Relaxed structures from a DFT study of Ni(CH3N(CH3)CH2CHN(CH3)CH3)Cl2 adsorbed on Si-terminated NiSi2(111)

They can include metastable forms and reference structures, such as a clean host or a free molecule. Learned potentials proposed many of the starting structures, and made any amorphous part.

A slab (C6Cl2H15N2Ni49Si96, net moment 0.2 μB), relaxed in rev-vdW-DF2 with the first 72 atoms held:
170
Lattice="13.3188 0 0 -6.6594 11.5344 0 0 0 30" pbc="T T F"
Si 2.22 0 6
Si 8.879 0 6
Si -1.11 1.922 6
Si 5.549 1.922 6
Si 2.22 3.845 6
Si 8.879 3.845 6
Si -1.11 5.767 6
Si 5.55 5.767 6
Si -4.44 7.69 6
Si 2.22 7.69 6
Si -1.11 9.612 6
Si 5.55 9.612 6
Ni 4.44 0 6.785
Ni 11.099 0 6.785
Ni 1.11 1.922 6.785
Ni 7.769 1.922 6.785
Ni -2.22 3.845 6.785
Ni 4.44 3.845 6.785
Ni 1.11 5.767 6.785
Ni 7.769 5.767 6.785
Ni -2.22 7.69 6.785
Ni 4.44 7.69 6.785
Ni -5.549 9.612 6.785
Ni 1.11 9.612 6.785
Si 0 0 7.57
Si 6.659 0 7.57
Si 3.33 1.922 7.57
Si 9.989 1.922 7.57
Si 0 3.845 7.57
Si 6.659 3.845 7.57
Si -3.33 5.767 7.57
Si 3.33 5.767 7.57
Si 0 7.69 7.57
Si 6.659 7.69 7.57
Si -3.33 9.612 7.57
Si 3.33 9.612 7.57
Si 4.44 0 9.139
Si 11.099 0 9.139
Si 1.11 1.922 9.139
Si 7.769 1.922 9.139
Si -2.22 3.845 9.139
Si 4.44 3.845 9.139
Si 1.11 5.767 9.139
Si 7.769 5.767 9.139
Si -2.22 7.69 9.139
Si 4.44 7.69 9.139
Si -5.549 9.612 9.139
Si 1.11 9.612 9.139
Ni 0 0 9.924
Ni 6.659 0 9.924
Ni 3.33 1.922 9.924
Ni 9.989 1.922 9.924
Ni 0 3.845 9.924
Ni 6.659 3.845 9.924
Ni -3.33 5.767 9.924
Ni 3.33 5.767 9.924
Ni 0 7.69 9.924
Ni 6.659 7.69 9.924
Ni -3.33 9.612 9.924
Ni 3.33 9.612 9.924
Si 2.22 0 10.709
Si 8.879 0 10.709
Si -1.11 1.922 10.709
Si 5.549 1.922 10.709
Si 2.22 3.845 10.709
Si 8.879 3.845 10.709
Si -1.11 5.767 10.709
Si 5.55 5.767 10.709
Si -4.44 7.69 10.709
Si 2.22 7.69 10.709
Si -1.11 9.612 10.709
Si 5.55 9.612 10.709
Si 0.007 0.007 12.275
Si 6.665 0.012 12.277
Si 3.336 1.932 12.272
Si 9.994 1.934 12.279
Si 0.004 3.856 12.279
Si 6.667 3.854 12.279
Si -3.324 5.776 12.281
Si 3.331 5.777 12.274
Si 0.003 7.697 12.277
Si 6.668 7.698 12.279
Si -3.324 9.619 12.278
Si 3.334 9.622 12.271
Ni 2.227 0.01 13.065
Ni 8.885 0.006 13.067
Ni -1.104 1.928 13.064
Ni 5.55 1.931 13.069
Ni 2.226 3.851 13.066
Ni 8.884 3.854 13.073
Ni -1.107 5.776 13.069
Ni 5.549 5.774 13.061
Ni -4.433 7.696 13.072
Ni 2.224 7.7 13.065
Ni -1.105 9.62 13.066
Ni 5.551 9.62 13.064
Si 7.771 5.772 13.847
Si 4.439 7.693 13.848
Si 4.444 0.004 13.854
Si 11.102 0.005 13.851
Si 1.113 1.926 13.851
Si 7.772 1.929 13.854
Si -2.217 3.851 13.857
Si 4.441 3.85 13.854
Si 1.11 5.772 13.851
Si -2.217 7.692 13.861
Si -5.546 9.614 13.85
Si 1.111 9.617 13.853
Si 2.231 0.007 15.441
Si 8.887 0.009 15.441
Si -1.106 1.934 15.44
Si 5.555 1.938 15.448
Si 2.226 3.849 15.441
Si 5.554 5.771 15.435
Si 2.219 7.703 15.441
Si -1.109 9.611 15.442
Si 5.553 9.618 15.438
Si 8.887 3.861 15.479
Si -1.101 5.775 15.469
Si -4.429 7.69 15.476
Ni 7.769 5.776 16.138
Ni 4.45 0.008 16.163
Ni 11.107 0.006 16.161
Ni 1.117 1.924 16.16
Ni 7.772 1.929 16.163
Ni -2.21 3.855 16.158
Ni 4.443 3.855 16.167
Ni 1.122 5.776 16.159
Ni -2.213 7.689 16.164
Ni 4.436 7.696 16.156
Ni -5.545 9.623 16.155
Ni 1.112 9.625 16.164
Si 0.008 0.004 16.884
Si 6.666 0.013 16.882
Si 3.336 1.93 16.899
Si 9.992 1.928 16.884
Si 0.012 3.846 16.886
Si 6.668 3.864 16.912
Si 3.332 5.776 16.885
Si 0.004 7.701 16.899
Si 6.65 7.693 16.873
Si -3.318 9.619 16.893
Si 3.333 9.62 16.897
Si -3.315 5.763 17.032
H 8.454 7.615 18.73
H -0.959 5.512 18.837
H 11.03 3.484 19.049
H 8.761 5.12 19.048
C 9.631 5.799 18.995
C -4.105 7.186 19.409
H -3.24 7.867 19.398
C -1.354 5.872 19.805
H -1.381 6.969 19.801
C 10.67 3.838 20.027
N -2.713 5.321 20.027
H 9.667 3.433 20.22
H 6.636 7.272 20.207
H 7.269 5.606 20.421
H -0.706 5.535 20.622
H -5.267 9.186 20.633
H -1.971 3.515 20.825
C 7.292 6.627 20.821
N 8.679 7.162 20.799
C -4.66 8.558 21.311
H -3.633 8.944 21.35
Ni -3.41 5.98 21.807
H 6.947 6.608 21.86
H 8.236 8.564 22.319
Cl -1.859 4.958 22.873
Cl 8.927 6.446 23.647

A slab (C6Cl2H15N2Ni49Si96), relaxed in rev-vdW-DF2 with the first 72 atoms held:
170
Lattice="13.3188 0 0 -6.6594 11.5344 0 0 0 30" pbc="T T F"
Si 2.22 0 6
Si 8.879 0 6
Si -1.11 1.922 6
Si 5.549 1.922 6
Si 2.22 3.845 6
Si 8.879 3.845 6
Si -1.11 5.767 6
Si 5.55 5.767 6
Si -4.44 7.69 6
Si 2.22 7.69 6
Si -1.11 9.612 6
Si 5.55 9.612 6
Ni 4.44 0 6.785
Ni 11.099 0 6.785
Ni 1.11 1.922 6.785
Ni 7.769 1.922 6.785
Ni -2.22 3.845 6.785
Ni 4.44 3.845 6.785
Ni 1.11 5.767 6.785
Ni 7.769 5.767 6.785
Ni -2.22 7.69 6.785
Ni 4.44 7.69 6.785
Ni -5.549 9.612 6.785
Ni 1.11 9.612 6.785
Si 0 0 7.57
Si 6.659 0 7.57
Si 3.33 1.922 7.57
Si 9.989 1.922 7.57
Si 0 3.845 7.57
Si 6.659 3.845 7.57
Si -3.33 5.767 7.57
Si 3.33 5.767 7.57
Si 0 7.69 7.57
Si 6.659 7.69 7.57
Si -3.33 9.612 7.57
Si 3.33 9.612 7.57
Si 4.44 0 9.139
Si 11.099 0 9.139
Si 1.11 1.922 9.139
Si 7.769 1.922 9.139
Si -2.22 3.845 9.139
Si 4.44 3.845 9.139
Si 1.11 5.767 9.139
Si 7.769 5.767 9.139
Si -2.22 7.69 9.139
Si 4.44 7.69 9.139
Si -5.549 9.612 9.139
Si 1.11 9.612 9.139
Ni 0 0 9.924
Ni 6.659 0 9.924
Ni 3.33 1.922 9.924
Ni 9.989 1.922 9.924
Ni 0 3.845 9.924
Ni 6.659 3.845 9.924
Ni -3.33 5.767 9.924
Ni 3.33 5.767 9.924
Ni 0 7.69 9.924
Ni 6.659 7.69 9.924
Ni -3.33 9.612 9.924
Ni 3.33 9.612 9.924
Si 2.22 0 10.709
Si 8.879 0 10.709
Si -1.11 1.922 10.709
Si 5.549 1.922 10.709
Si 2.22 3.845 10.709
Si 8.879 3.845 10.709
Si -1.11 5.767 10.709
Si 5.55 5.767 10.709
Si -4.44 7.69 10.709
Si 2.22 7.69 10.709
Si -1.11 9.612 10.709
Si 5.55 9.612 10.709
Si 0.014 0.013 12.286
Si 6.659 0.009 12.284
Si 3.328 1.931 12.281
Si 9.998 1.931 12.277
Si 0.01 3.859 12.281
Si 6.659 3.857 12.281
Si -3.32 5.785 12.273
Si 3.336 5.781 12.28
Si 0.004 7.705 12.287
Si 6.668 7.71 12.277
Si -3.318 9.624 12.287
Si 3.336 9.622 12.278
Ni 5.535 1.932 13.025
Ni 8.89 3.861 13.034
Ni 5.557 5.787 13.047
Ni 2.238 0.006 13.08
Ni 8.887 0.003 13.053
Ni -1.103 1.936 13.057
Ni 2.231 3.858 13.07
Ni -1.107 5.775 13.069
Ni -4.436 7.696 13.068
Ni 2.224 7.702 13.068
Ni -1.104 9.627 13.082
Ni 5.553 9.63 13.07
Si 1.115 1.928 13.848
Si 7.751 1.927 13.804
Si 4.457 0.018 13.914
Si 11.094 0.014 13.864
Si 4.456 3.849 13.853
Si 11.095 3.847 13.857
Si 1.111 5.771 13.859
Si 7.77 5.766 13.85
Si -2.213 7.702 13.865
Si 4.448 7.693 13.854
Si -5.542 9.619 13.862
Si 1.113 9.623 13.866
Si 8.871 0.004 15.45
Si -1.093 1.932 15.446
Si 8.884 3.844 15.404
Si 5.554 5.787 15.439
Si 2.228 7.696 15.45
Si 8.881 7.683 15.447
Si 2.25 0.006 15.489
Si 5.52 1.935 15.455
Si 2.236 3.86 15.47
Si -1.111 5.762 15.452
Si -1.087 9.65 15.514
Si 5.558 9.644 15.452
Ni 7.71 1.914 16.042
Ni 1.128 1.927 16.132
Ni 4.472 3.871 16.138
Ni 4.482 0.032 16.234
Ni 11.092 0.04 16.178
Ni 11.088 3.828 16.171
Ni 7.768 5.745 16.161
Ni 1.111 5.775 16.169
Ni -2.22 7.689 16.168
Ni 4.452 7.709 16.162
Ni -5.544 9.612 16.171
Ni 1.129 9.628 16.17
Si 0.001 0.025 16.911
Si 9.873 1.936 16.924
Si -0.004 3.835 16.9
Si 3.355 5.76 16.908
Si 9.982 5.756 16.898
Si 0.01 7.7 16.893
Si 6.674 7.675 16.887
Si -3.318 9.625 16.892
Si 3.348 9.621 16.868
Si 3.335 1.978 16.991
Si 6.709 3.808 17.003
Si 6.744 0.047 17.233
Ni 8.145 2.256 18.347
H 2.556 11.063 18.843
H 0.505 9.9 18.933
H -2.182 11.477 18.925
Cl 3.106 2.236 19.084
Cl 6.539 3.683 19.236
C 0.44 10.994 19.181
H 10.833 0.988 19.323
H -1.995 9.784 19.47
C 1.858 11.356 19.645
C -1.906 10.855 19.78
N 8.815 1.255 19.957
C 10.278 1.377 20.187
N -0.568 11.19 20.224
H 10.536 2.435 20.332
H 2.142 10.746 20.526
H -2.626 11.043 20.588
H 10.569 0.805 21.088
H 7.057 1.587 21.095
C 8.14 1.713 21.196
H -0.198 9.328 21.22
H 8.381 2.771 21.358
C -0.273 10.418 21.435
H 0.657 10.738 21.915
H 8.507 1.129 22.06
H -1.09 10.572 22.153

A slab (C6Cl2H15N2Ni49Si96, net moment 1.1 μB), relaxed in rev-vdW-DF2 with the first 72 atoms held:
170
Lattice="13.3188 0 0 -6.6594 11.5344 0 0 0 30" pbc="T T F"
Si 2.22 0 6
Si 8.879 0 6
Si -1.11 1.922 6
Si 5.549 1.922 6
Si 2.22 3.845 6
Si 8.879 3.845 6
Si -1.11 5.767 6
Si 5.55 5.767 6
Si -4.44 7.69 6
Si 2.22 7.69 6
Si -1.11 9.612 6
Si 5.55 9.612 6
Ni 4.44 0 6.785
Ni 11.099 0 6.785
Ni 1.11 1.922 6.785
Ni 7.769 1.922 6.785
Ni -2.22 3.845 6.785
Ni 4.44 3.845 6.785
Ni 1.11 5.767 6.785
Ni 7.769 5.767 6.785
Ni -2.22 7.69 6.785
Ni 4.44 7.69 6.785
Ni -5.549 9.612 6.785
Ni 1.11 9.612 6.785
Si 0 0 7.57
Si 6.659 0 7.57
Si 3.33 1.922 7.57
Si 9.989 1.922 7.57
Si 0 3.845 7.57
Si 6.659 3.845 7.57
Si -3.33 5.767 7.57
Si 3.33 5.767 7.57
Si 0 7.69 7.57
Si 6.659 7.69 7.57
Si -3.33 9.612 7.57
Si 3.33 9.612 7.57
Si 4.44 0 9.139
Si 11.099 0 9.139
Si 1.11 1.922 9.139
Si 7.769 1.922 9.139
Si -2.22 3.845 9.139
Si 4.44 3.845 9.139
Si 1.11 5.767 9.139
Si 7.769 5.767 9.139
Si -2.22 7.69 9.139
Si 4.44 7.69 9.139
Si -5.549 9.612 9.139
Si 1.11 9.612 9.139
Ni 0 0 9.924
Ni 6.659 0 9.924
Ni 3.33 1.922 9.924
Ni 9.989 1.922 9.924
Ni 0 3.845 9.924
Ni 6.659 3.845 9.924
Ni -3.33 5.767 9.924
Ni 3.33 5.767 9.924
Ni 0 7.69 9.924
Ni 6.659 7.69 9.924
Ni -3.33 9.612 9.924
Ni 3.33 9.612 9.924
Si 2.22 0 10.709
Si 8.879 0 10.709
Si -1.11 1.922 10.709
Si 5.549 1.922 10.709
Si 2.22 3.845 10.709
Si 8.879 3.845 10.709
Si -1.11 5.767 10.709
Si 5.55 5.767 10.709
Si -4.44 7.69 10.709
Si 2.22 7.69 10.709
Si -1.11 9.612 10.709
Si 5.55 9.612 10.709
Si 0.006 0.011 12.283
Si 6.671 0.01 12.286
Si 3.336 1.928 12.277
Si 9.997 1.932 12.284
Si 0.004 3.848 12.283
Si 6.663 3.856 12.277
Si -3.326 5.776 12.274
Si 3.336 5.778 12.273
Si 0.001 7.696 12.276
Si 6.664 7.704 12.281
Si -3.329 9.626 12.273
Si 3.34 9.624 12.284
Ni 2.225 0.008 13.071
Ni 8.898 0.01 13.077
Ni -1.106 1.927 13.059
Ni 5.554 1.932 13.068
Ni 2.231 3.849 13.059
Ni 8.881 3.857 13.058
Ni -1.114 5.769 13.068
Ni 5.548 5.779 13.068
Ni -4.431 7.702 13.064
Ni 2.221 7.695 13.055
Ni -1.113 9.617 13.058
Ni 5.558 9.625 13.057
Si 1.113 5.77 13.836
Si 7.772 5.772 13.842
Si 1.112 9.619 13.831
Si 4.438 0.004 13.858
Si 11.115 0.004 13.907
Si 1.107 1.923 13.853
Si 7.778 1.927 13.855
Si 4.443 3.849 13.854
Si 11.097 3.83 13.871
Si -2.218 7.694 13.852
Si 4.438 7.711 13.86
Si -5.551 9.623 13.861
Si 5.553 1.931 15.45
Si 2.236 3.844 15.431
Si 8.876 3.854 15.447
Si -1.124 5.768 15.438
Si 5.537 5.779 15.442
Si -4.425 7.699 15.435
Si 2.217 7.7 15.443
Si -1.119 9.62 15.436
Si 2.212 0.007 15.48
Si 8.901 0.008 15.486
Si 12.217 1.896 15.477
Si 5.573 9.638 15.47
Ni 1.108 1.922 16.147
Ni 1.117 5.778 16.14
Ni 7.769 5.774 16.148
Ni 1.099 9.624 16.116
Ni 4.441 0.01 16.168
Ni 7.779 1.93 16.157
Ni 11.085 3.818 16.184
Ni 4.444 3.856 16.171
Ni -2.218 7.686 16.168
Ni 4.43 7.724 16.167
Ni -5.538 9.62 16.167
Ni 4.468 11.529 16.218
Si 0.009 3.877 16.798
Si 6.673 7.693 16.819
Si 6.662 0.008 16.895
Si 3.317 1.933 16.907
Si 6.671 3.845 16.9
Si 3.333 5.795 16.899
Si 9.989 5.755 16.904
Si 0.011 7.707 16.885
Si -3.326 9.617 16.906
Si 9.973 1.885 16.997
Si 3.305 9.645 16.963
Si -6.635 11.512 17.143
H -0.972 2.141 18.434
H 5.366 8.188 18.907
H 7.374 9.323 19.027
H 1.553 0.26 19.084
Cl 2.779 9.795 19.14
C -6.172 11.466 19.117
Cl 9.783 1.578 19.236
H 0.535 2.673 19.25
C -0.454 2.2 19.395
Ni 4.547 11.265 19.629
C 7.097 10.076 19.781
N -0.309 0.86 19.97
C 5.433 8.316 19.993
H -1.063 2.823 20.065
N 5.74 9.725 20.324
H 6.223 7.649 20.387
H 4.467 8.034 20.426
H -5.472 9.991 20.59
H 1.262 1.721 21.112
C 0.374 1.083 21.272
H 0.712 0.15 21.728
C 5.626 9.828 21.801
H -0.312 1.598 21.959
H 4.671 9.379 22.099
H 5.624 10.866 22.139
H 6.447 9.277 22.299

A slab (C6Cl2H15N2Ni49Si96), relaxed in rev-vdW-DF2 with the first 72 atoms held:
170
Lattice="13.3188 0 0 -6.6594 11.5344 0 0 0 30" pbc="T T F"
Si 2.22 0 6
Si 8.879 0 6
Si -1.11 1.922 6
Si 5.549 1.922 6
Si 2.22 3.845 6
Si 8.879 3.845 6
Si -1.11 5.767 6
Si 5.55 5.767 6
Si -4.44 7.69 6
Si 2.22 7.69 6
Si -1.11 9.612 6
Si 5.55 9.612 6
Ni 4.44 0 6.785
Ni 11.099 0 6.785
Ni 1.11 1.922 6.785
Ni 7.769 1.922 6.785
Ni -2.22 3.845 6.785
Ni 4.44 3.845 6.785
Ni 1.11 5.767 6.785
Ni 7.769 5.767 6.785
Ni -2.22 7.69 6.785
Ni 4.44 7.69 6.785
Ni -5.549 9.612 6.785
Ni 1.11 9.612 6.785
Si 0 0 7.57
Si 6.659 0 7.57
Si 3.33 1.922 7.57
Si 9.989 1.922 7.57
Si 0 3.845 7.57
Si 6.659 3.845 7.57
Si -3.33 5.767 7.57
Si 3.33 5.767 7.57
Si 0 7.69 7.57
Si 6.659 7.69 7.57
Si -3.33 9.612 7.57
Si 3.33 9.612 7.57
Si 4.44 0 9.139
Si 11.099 0 9.139
Si 1.11 1.922 9.139
Si 7.769 1.922 9.139
Si -2.22 3.845 9.139
Si 4.44 3.845 9.139
Si 1.11 5.767 9.139
Si 7.769 5.767 9.139
Si -2.22 7.69 9.139
Si 4.44 7.69 9.139
Si -5.549 9.612 9.139
Si 1.11 9.612 9.139
Ni 0 0 9.924
Ni 6.659 0 9.924
Ni 3.33 1.922 9.924
Ni 9.989 1.922 9.924
Ni 0 3.845 9.924
Ni 6.659 3.845 9.924
Ni -3.33 5.767 9.924
Ni 3.33 5.767 9.924
Ni 0 7.69 9.924
Ni 6.659 7.69 9.924
Ni -3.33 9.612 9.924
Ni 3.33 9.612 9.924
Si 2.22 0 10.709
Si 8.879 0 10.709
Si -1.11 1.922 10.709
Si 5.549 1.922 10.709
Si 2.22 3.845 10.709
Si 8.879 3.845 10.709
Si -1.11 5.767 10.709
Si 5.55 5.767 10.709
Si -4.44 7.69 10.709
Si 2.22 7.69 10.709
Si -1.11 9.612 10.709
Si 5.55 9.612 10.709
Si 0.008 0.01 12.271
Si 6.66 0.008 12.276
Si 3.335 1.935 12.274
Si 9.995 1.937 12.282
Si 0.008 3.862 12.28
Si 6.669 3.857 12.282
Si -3.323 5.776 12.282
Si 3.339 5.778 12.283
Si 0.003 7.696 12.277
Si 6.668 7.698 12.279
Si -3.324 9.616 12.28
Si 3.329 9.622 12.272
Ni 5.548 9.623 13.05
Ni 2.224 0.01 13.06
Ni 8.876 0.01 13.065
Ni -1.097 1.933 13.06
Ni 5.551 1.931 13.058
Ni 2.228 3.854 13.071
Ni 8.886 3.855 13.063
Ni -1.105 5.779 13.075
Ni 5.565 5.777 13.072
Ni -4.433 7.693 13.063
Ni 2.222 7.699 13.067
Ni -1.107 9.613 13.072
Si 4.445 0.008 13.844
Si 11.102 0.004 13.831
Si 4.444 7.692 13.848
Si -5.548 9.609 13.836
Si 1.118 1.93 13.853
Si 7.767 1.942 13.864
Si -2.219 3.856 13.857
Si 4.449 3.853 13.859
Si 1.109 5.772 13.866
Si 7.783 5.771 13.893
Si -2.224 7.688 13.875
Si 1.111 9.614 13.855
Si 2.222 0.018 15.433
Si 8.865 0.007 15.432
Si -1.089 1.939 15.429
Si 5.547 1.933 15.445
Si -1.106 9.605 15.447
Si 5.551 9.612 15.423
Si 2.226 3.859 15.455
Si 8.895 3.878 15.476
Si -1.113 5.779 15.487
Si 5.564 5.78 15.463
Si 2.214 7.697 15.45
Si 8.878 7.683 15.467
Ni -5.554 9.619 16.129
Ni 4.447 11.532 16.131
Ni 4.449 0.013 16.15
Ni 1.119 1.934 16.167
Ni 7.762 1.958 16.176
Ni -2.214 3.86 16.156
Ni 4.451 3.858 16.162
Ni 1.115 5.777 16.177
Ni 7.788 5.775 16.206
Ni -2.231 7.685 16.187
Ni 4.435 7.696 16.151
Ni 1.106 9.625 16.17
Si 10.007 1.899 16.791
Si -3.314 9.635 16.834
Si 6.666 0.028 16.897
Si 3.346 1.938 16.909
Si -0.008 3.851 16.912
Si 3.337 5.774 16.915
Si -0.007 7.695 16.926
Si 6.637 7.679 16.91
Si 3.336 9.617 16.883
Si -6.651 11.532 16.878
Si 6.645 3.892 16.984
Si -3.33 5.791 17.135
H 8.946 3.585 18.356
H 8.363 8.538 18.63
H -1.96 5.414 19.18
C -3.009 5.788 19.151
H -2.73 7.939 19.184
H 10.428 3.131 19.259
C 9.401 3.524 19.347
Cl 6.453 4.125 19.283
C -4.913 8.697 19.712
C -3.058 7.14 19.867
H -4.196 9.511 19.922
H 8.793 2.85 19.962
N 9.441 4.864 19.951
Ni 7.721 5.871 19.959
H 7.404 8.963 20.064
Cl 5.875 6.976 20.271
N 8.866 7.454 20.375
H -2.367 7.156 20.724
H 10.907 4.029 21.245
C 9.988 4.636 21.321
H -3.08 5.568 21.826
C 8.825 7.74 21.836
H 9.242 4.09 21.912
H 7.798 8.03 22.087
H -3.803 8.566 22.074
H 9.088 6.861 22.431
